Relaxed structures: Fm-3m Al(111) on R-3 BaSnF6(10-10)

15 cells of Al(111) on 2 of BaSnF6(10-10), with [13-4] along [1-213]; the film is strained by +4.1% and +0.2% in the plane and −1.4% along its normal. The learned potential PET-MAD placed the film on the substrate, for up to three pairs of terminations. DFT then relaxed up to 6 Å on each side of the interface, with the rest of the substrate held and the rest of the film rigid, and the same atoms of each slab alone.

The interface (Al90Ba18F108Sn18), relaxed in r2SCAN+rVV10:
234
Lattice="7.3183 7.32 0 -7.3183 7.32 0 0 0 48" pbc="T T F"
F -2.567 7.032 7.274
F 4.751 7.032 7.274
F 0.139 1.068 7.629
F 0.139 8.388 7.629
F 0.073 5.905 8.349
F 0.073 13.225 8.349
Sn -1.202 7.377 8.65
Sn 6.116 7.377 8.65
Ba -4.911 7.28 8.86
Ba 2.408 7.28 8.86
F -2.446 8.872 9.129
F 4.872 8.872 9.129
F -0.136 3.288 9.455
F -0.136 10.608 9.455
F 2.455 4.726 9.679
F 2.455 12.046 9.679
F -2.399 6.193 9.757
F 4.919 6.193 9.757
F -0.067 0.455 10.252
F -0.067 7.775 10.252
F -4.913 9.503 10.33
F 2.405 9.503 10.33
Sn 1.196 3.681 10.816
Sn 1.196 11.001 10.816
Ba -2.41 3.658 10.895
Ba -2.41 10.978 10.895
F 0.045 5.209 11.304
F 0.045 12.529 11.304
F -4.883 6.918 11.523
F 2.436 6.918 11.523
F -2.466 8.414 11.904
F 4.852 8.415 11.904
F 0.043 2.609 12.025
F 0.043 9.929 12.025
F 2.478 4.05 12.281
F 2.478 11.37 12.281
F -2.437 5.833 12.608
F 4.881 5.833 12.608
Ba -0.017 0.028 12.973
Sn -3.664 7.322 13.031
Ba -0.017 7.348 12.973
Sn 3.655 7.322 13.031
F -4.891 8.822 13.408
F 2.428 8.822 13.408
F -2.451 3.245 13.639
F -2.451 10.565 13.639
F 0.012 4.747 14.026
F 0.012 12.067 14.026
F -4.891 6.233 14.127
F 2.428 6.233 14.127
F -2.428 7.735 14.515
F 4.89 7.735 14.515
F 0.012 2.158 14.745
F 0.012 9.478 14.745
Sn -1.22 3.66 15.133
Ba 2.439 3.66 15.133
Sn -1.22 10.98 15.133
Ba 2.439 10.98 15.133
F -2.451 5.162 15.521
F 4.867 5.162 15.521
F -0.012 6.905 15.752
F -0.012 14.225 15.752
F -4.867 8.407 16.14
F 2.451 8.407 16.14
F -2.451 2.573 16.24
F -2.451 9.893 16.24
F 0.012 4.075 16.628
F 0.012 11.395 16.628
F -4.867 5.818 16.858
F 2.451 5.818 16.858
Sn -6.099 7.32 17.246
Ba -2.439 7.32 17.246
Sn 1.22 7.32 17.246
Ba 4.879 7.32 17.246
F -0.012 1.502 17.634
F -0.012 8.822 17.634
F 2.428 3.245 17.865
F 2.428 10.565 17.865
F -2.428 4.747 18.253
F -2.428 12.067 18.253
F -0.012 6.233 18.353
F -0.012 13.553 18.353
F -4.867 7.735 18.741
F 2.451 7.735 18.741
F -2.428 9.478 18.972
F 4.89 9.478 18.972
Sn -3.659 3.66 19.359
Ba 0 3.66 19.359
Sn 3.659 3.66 19.359
Ba 0 10.98 19.359
F -4.891 5.162 19.747
F 2.428 5.162 19.747
F -2.451 6.905 19.978
F 4.867 6.905 19.978
F 0.012 1.087 20.366
F 0.012 8.407 20.366
F 2.428 2.573 20.466
F 2.428 9.893 20.466
F -2.428 4.075 20.854
F -2.428 11.395 20.854
F 0.009 5.818 21.088
F -0.007 13.135 21.098
Ba -4.873 7.292 21.479
Sn -1.215 7.315 21.46
Ba 2.439 7.296 21.497
Sn 6.097 7.326 21.462
F -2.442 8.81 21.836
F 4.886 8.82 21.904
F -0.025 3.28 22.194
F 0.017 10.577 22.198
F 2.397 4.716 22.438
F 2.459 11.997 22.467
F -2.397 6.218 22.597
F 4.877 6.243 22.574
F -0.007 0.404 22.97
F 0.004 7.723 22.965
F -4.902 9.433 23.157
F 2.431 9.39 23.224
Ba -2.422 10.971 23.527
Ba -2.419 3.661 23.623
Sn 1.265 3.637 23.658
Sn 1.293 10.942 23.672
F -4.781 6.855 24.135
F 0.106 12.453 24.14
F 0.043 5.121 24.174
F 2.423 6.774 24.256
F -2.424 8.466 24.573
F 0 2.578 24.773
F 0.041 9.896 24.807
F 4.86 8.412 24.855
F 2.626 4.053 24.985
F 2.63 11.311 25.045
F 4.974 5.688 25.244
F -2.354 5.908 25.46
Ba -7.256 7.353 25.648
Sn -3.672 7.383 25.697
Ba 0.015 7.375 25.654
Sn 3.657 7.091 25.788
F -4.97 8.831 25.947
F 2.359 8.512 26.255
F -4.959 6.31 26.728
F 2.508 5.878 26.985
F -2.363 8.127 27.103
F 5.087 7.279 27.267
Al 2.525 5.536 28.998
Al -2.352 8.38 29.093
Al 5.003 6.985 29.209
Al -2.33 2.601 29.341
Al 2.557 2.567 29.285
Al 0.136 4.022 29.282
Al -2.337 5.455 29.328
Al 0.078 9.874 29.299
Al 2.526 11.329 29.317
Al -2.358 11.365 29.286
Al 0.11 12.798 29.342
Al 0.135 1.104 29.367
Al -4.77 6.918 29.365
Al 0.098 6.961 29.379
Al 2.533 8.464 29.364
Al 0.905 2.566 31.626
Al -1.528 4.026 31.629
Al 3.327 4.041 31.593
Al -3.983 5.474 31.647
Al 0.92 5.484 31.61
Al -6.415 6.944 31.649
Al 3.337 6.926 31.596
Al -1.558 6.965 31.618
Al -3.97 8.417 31.619
Al 0.894 8.423 31.641
Al 5.765 8.395 31.622
Al -1.562 9.864 31.6
Al 3.34 9.886 31.647
Al 0.885 11.331 31.638
Al -1.552 12.812 31.615
Al -0.754 2.558 33.87
Al -3.194 4.022 33.87
Al 1.685 4.022 33.87
Al -0.754 5.486 33.87
Al 4.125 5.486 33.87
Al -3.194 6.95 33.87
Al 1.685 6.95 33.87
Al 6.564 6.95 33.87
Al -5.633 8.414 33.87
Al -0.754 8.414 33.87
Al 4.124 8.414 33.87
Al -3.194 9.878 33.87
Al 1.685 9.878 33.87
Al -0.754 11.342 33.87
Al 1.685 12.806 33.87
Al 0.059 1.094 36.133
Al -2.381 2.558 36.133
Al 2.498 2.558 36.133
Al 0.059 4.022 36.133
Al -2.381 5.486 36.133
Al 2.498 5.486 36.133
Al -4.82 6.95 36.133
Al 0.059 6.95 36.133
Al 4.938 6.95 36.133
Al -2.381 8.414 36.133
Al 2.498 8.414 36.133
Al 0.059 9.878 36.133
Al -2.381 11.342 36.133
Al 2.498 11.342 36.133
Al 0.059 12.806 36.133
Al 0.848 2.56 38.391
Al -1.591 4.024 38.391
Al 3.287 4.024 38.391
Al -4.031 5.488 38.391
Al 0.848 5.488 38.391
Al -6.47 6.952 38.391
Al -1.591 6.952 38.391
Al 3.287 6.952 38.391
Al -4.031 8.416 38.391
Al 0.848 8.416 38.391
Al 5.727 8.416 38.391
Al -1.591 9.88 38.391
Al 3.287 9.88 38.391
Al 0.848 11.344 38.391
Al -1.591 12.808 38.391
Al -0.787 2.558 40.681
Al -3.226 4.022 40.681
Al 1.653 4.022 40.681
Al -0.787 5.486 40.681
Al 4.092 5.486 40.681
Al -3.226 6.95 40.681
Al 1.653 6.95 40.681
Al 6.532 6.95 40.681
Al -5.666 8.414 40.681
Al -0.787 8.414 40.681
Al 4.092 8.414 40.681
Al -3.226 9.878 40.681
Al 1.653 9.878 40.681
Al -0.787 11.342 40.681
Al 1.653 12.806 40.681

The strained slab of Fm-3m Al(111) alone (Al90), relaxed in r2SCAN+rVV10:
90
Lattice="7.3183 7.32 0 -7.3183 7.32 0 0 0 25.6" pbc="T T F"
Al 0.128 1.031 7.102
Al -2.311 2.495 7.102
Al 0.128 3.959 7.102
Al -2.311 5.423 7.102
Al 2.568 5.423 7.102
Al -4.751 6.887 7.102
Al 0.128 6.887 7.102
Al 5.007 6.887 7.102
Al -2.311 8.351 7.102
Al 2.568 8.351 7.102
Al -4.751 9.815 7.102
Al 0.128 9.815 7.102
Al -2.311 11.279 7.102
Al 2.568 11.279 7.102
Al 0.128 12.743 7.102
Al 0.921 2.494 9.425
Al -1.519 3.958 9.425
Al 3.36 3.958 9.425
Al -3.958 5.422 9.425
Al 0.921 5.422 9.425
Al -6.398 6.886 9.425
Al -1.519 6.886 9.425
Al 3.36 6.886 9.425
Al -3.958 8.35 9.425
Al 0.921 8.35 9.425
Al 5.799 8.35 9.425
Al -1.519 9.814 9.425
Al 3.36 9.814 9.425
Al 0.921 11.278 9.425
Al -1.519 12.742 9.425
Al -0.731 2.497 11.667
Al -3.17 3.961 11.667
Al 1.709 3.961 11.667
Al -0.731 5.425 11.667
Al 4.148 5.425 11.667
Al -3.17 6.889 11.667
Al 1.709 6.889 11.667
Al 6.588 6.889 11.667
Al -5.609 8.353 11.667
Al -0.731 8.353 11.667
Al 4.148 8.353 11.667
Al -3.17 9.817 11.667
Al 1.709 9.817 11.667
Al -0.731 11.281 11.667
Al 1.709 12.745 11.667
Al 0.083 1.033 13.931
Al -2.357 2.497 13.931
Al 0.083 3.961 13.931
Al -2.357 5.425 13.931
Al 2.522 5.425 13.931
Al -4.796 6.889 13.931
Al 0.083 6.889 13.931
Al 4.962 6.889 13.931
Al -2.357 8.353 13.931
Al 2.522 8.353 13.931
Al -4.796 9.817 13.931
Al 0.083 9.817 13.931
Al -2.357 11.281 13.931
Al 2.522 11.281 13.931
Al 0.083 12.745 13.931
Al 0.872 2.499 16.189
Al -1.568 3.963 16.189
Al 3.311 3.963 16.189
Al -4.007 5.427 16.189
Al 0.872 5.427 16.189
Al -6.446 6.891 16.189
Al -1.568 6.891 16.189
Al 3.311 6.891 16.189
Al -4.007 8.355 16.189
Al 0.872 8.355 16.189
Al 5.751 8.355 16.189
Al -1.568 9.819 16.189
Al 3.311 9.819 16.189
Al 0.872 11.283 16.189
Al -1.568 12.747 16.189
Al -0.763 2.497 18.479
Al -3.202 3.961 18.479
Al 1.677 3.961 18.479
Al -0.763 5.425 18.479
Al 4.116 5.425 18.479
Al -3.202 6.889 18.479
Al 1.677 6.889 18.479
Al 6.556 6.889 18.479
Al -5.642 8.353 18.479
Al -0.763 8.353 18.479
Al 4.116 8.353 18.479
Al -3.202 9.817 18.479
Al 1.677 9.817 18.479
Al -0.763 11.281 18.479
Al 1.677 12.745 18.479
